Relaxed structures: P-3m1 CaMg2N2(0001) on I41/amd LuVO4(100)

4 cells of CaMg2N2(0001) on 1 of LuVO4(100), with [1-100] along [001]; the film is strained by +1.5% and −1.4% in the plane and +0.1% along its normal. The learned potential PET-MAD placed the film on the substrate, for up to three pairs of terminations. DFT then relaxed up to 6 Å on each side of the interface, with the rest of the substrate held and the rest of the film rigid, and the same atoms of each slab alone.

The interface (12 Ca, 12 Lu, 24 Mg, 24 N, 48 O and 12 V atoms), relaxed in r2SCAN+rVV10:
132
Lattice="6.1948 0 0 0 6.9453 0 0 0 51.84" pbc="T T F"
O 5.841 0.002 6.785
O 5.006 3.467 6.786
O 3.526 1.289 7.918
O 1.124 2.176 7.914
O 1.127 4.762 7.913
O 3.53 5.65 7.913
V 6.175 3.471 7.961
V 4.675 6.943 7.962
Lu 3.127 3.471 8.12
Lu 1.526 6.943 8.12
O 5.135 3.471 9.347
O 5.713 6.94 9.349
O 2.656 3.472 10.241
O 1.995 6.941 10.243
Lu 6.176 0.002 11.524
Lu 4.672 3.473 11.521
V 3.088 -0.001 11.555
O 4.177 1.303 11.553
O 0.476 2.168 11.552
V 1.562 3.473 11.552
O 0.471 4.775 11.553
O 4.173 5.638 11.557
O 2.002 0 12.861
O 2.644 3.473 12.861
O 5.741 0 13.715
O 5.1 3.473 13.715
Lu 1.549 0 15.024
V 4.646 0 15.024
O 3.551 1.31 15.024
O 1.095 2.163 15.024
V 0 3.473 15.024
Lu 3.097 3.473 15.024
O 1.095 4.782 15.024
O 3.551 5.636 15.024
O 5.741 0 16.334
O 5.1 3.473 16.334
O 2.002 0 17.187
O 2.644 3.473 17.187
Lu 0 0 18.497
V 3.097 0 18.497
O 4.192 1.31 18.497
O 0.454 2.163 18.497
V 1.549 3.473 18.497
Lu 4.646 3.473 18.497
O 0.454 4.782 18.497
O 4.192 5.636 18.497
O 2.002 0 19.807
O 2.644 3.473 19.807
O 5.741 0 20.66
O 5.1 3.473 20.66
Lu 1.549 0.001 21.945
V 4.646 0.001 21.961
O 3.553 1.308 21.974
O 1.094 2.17 21.959
Lu 3.085 3.474 21.959
V 6.194 3.474 21.966
O 1.094 4.778 21.957
O 3.552 5.64 21.974
O 5.764 0.001 23.266
O 5.105 3.476 23.303
O 1.982 0.003 24.113
O 2.556 3.478 24.122
Lu 0.048 0.005 25.363
V 3.151 0.005 25.373
O 4.279 1.308 25.408
Lu 4.714 3.477 25.421
O 4.279 5.647 25.411
V 1.613 3.478 25.53
O 0.475 2.17 25.727
O 0.476 4.786 25.73
O 2.094 0.007 26.688
O 2.874 3.477 26.663
Mg 3.098 0.006 28.516
Mg 0.167 1.755 28.537
Mg 0.167 5.202 28.535
Mg 3.157 3.479 28.612
N 5.265 0.006 28.974
N 5.27 3.479 29.081
N 2.161 1.745 29.36
N 2.161 5.212 29.36
Ca 4.24 1.734 30.729
Ca 4.241 5.224 30.728
Ca 1.181 0.006 30.794
Ca 1.159 3.479 30.794
N 3.276 0.006 32.399
N 0.163 1.741 32.413
N 3.276 3.479 32.402
N 0.163 5.217 32.413
Mg 2.224 1.744 32.94
Mg 5.306 3.479 32.949
Mg 2.225 5.214 32.94
Mg 5.309 0.006 32.955
Mg 3.277 0.006 34.651
Mg 0.18 1.743 34.651
Mg 3.277 3.479 34.651
Mg 0.18 5.215 34.651
N 5.322 0.006 35.209
N 2.225 1.743 35.209
N 5.322 3.479 35.209
N 2.225 5.215 35.209
Ca 1.204 0.006 36.828
Ca 4.301 1.742 36.828
Ca 1.204 3.479 36.828
Ca 4.301 5.215 36.828
N 3.282 0.006 38.446
N 0.185 1.743 38.446
N 3.282 3.479 38.446
N 0.185 5.215 38.446
Mg 5.327 0.006 39.005
Mg 2.23 1.742 39.005
Mg 5.327 3.479 39.005
Mg 2.23 5.215 39.005
Mg 3.291 0.006 40.693
Mg 0.194 1.742 40.693
Mg 3.291 3.478 40.693
Mg 0.194 5.215 40.693
N 5.337 0.005 41.238
N 2.239 1.742 41.238
N 5.337 3.478 41.238
N 2.239 5.214 41.238
Ca 1.249 0.007 42.865
Ca 4.347 1.744 42.865
Ca 1.249 3.48 42.865
Ca 4.347 5.216 42.865
N 3.339 0.003 44.467
N 0.241 1.739 44.467
N 3.339 3.475 44.467
N 0.241 5.212 44.467
Mg 5.392 0.003 45.057
Mg 2.295 1.739 45.057
Mg 5.392 3.475 45.057
Mg 2.295 5.212 45.057

The strained slab of P-3m1 CaMg2N2(0001) alone (12 Ca, 24 Mg and 24 N atoms), relaxed in r2SCAN+rVV10:
60
Lattice="6.1948 0 0 0 6.9453 0 0 0 30.24" pbc="T T F"
Mg 3.222 0.007 6.885
Mg 0.124 1.743 6.884
Mg 3.222 3.479 6.885
Mg 0.124 5.215 6.884
N 5.278 0.006 7.487
N 2.181 1.743 7.487
N 5.278 3.479 7.487
N 2.181 5.216 7.487
Ca 1.176 0.006 9.075
Ca 4.275 1.743 9.076
Ca 1.177 3.479 9.076
Ca 4.274 5.215 9.076
N 3.279 0.006 10.69
N 0.182 1.742 10.69
N 3.279 3.478 10.69
N 0.182 5.215 10.69
Mg 5.326 0.006 11.249
Mg 2.229 1.742 11.249
Mg 5.326 3.479 11.25
Mg 2.229 5.215 11.25
Mg 3.288 0.006 12.944
Mg 0.191 1.742 12.944
Mg 3.288 3.479 12.944
Mg 0.191 5.215 12.944
N 5.333 0.006 13.502
N 2.236 1.742 13.502
N 5.333 3.478 13.502
N 2.236 5.215 13.502
Ca 1.215 0.006 15.121
Ca 4.312 1.742 15.121
Ca 1.215 3.478 15.121
Ca 4.312 5.215 15.121
N 3.293 0.006 16.739
N 0.196 1.742 16.739
N 3.293 3.478 16.739
N 0.196 5.215 16.739
Mg 5.338 0.005 17.298
Mg 2.241 1.742 17.298
Mg 5.338 3.478 17.298
Mg 2.241 5.214 17.298
Mg 3.302 0.005 18.986
Mg 0.205 1.741 18.986
Mg 3.302 3.478 18.986
Mg 0.205 5.214 18.986
N 5.348 0.005 19.531
N 2.25 1.741 19.531
N 5.348 3.477 19.531
N 2.25 5.214 19.531
Ca 1.26 0.007 21.158
Ca 4.358 1.743 21.158
Ca 1.26 3.479 21.158
Ca 4.358 5.216 21.158
N 3.35 0.002 22.759
N 0.252 1.738 22.759
N 3.35 3.475 22.759
N 0.252 5.211 22.759
Mg 5.403 0.002 23.35
Mg 2.306 1.738 23.35
Mg 5.403 3.475 23.35
Mg 2.306 5.211 23.35
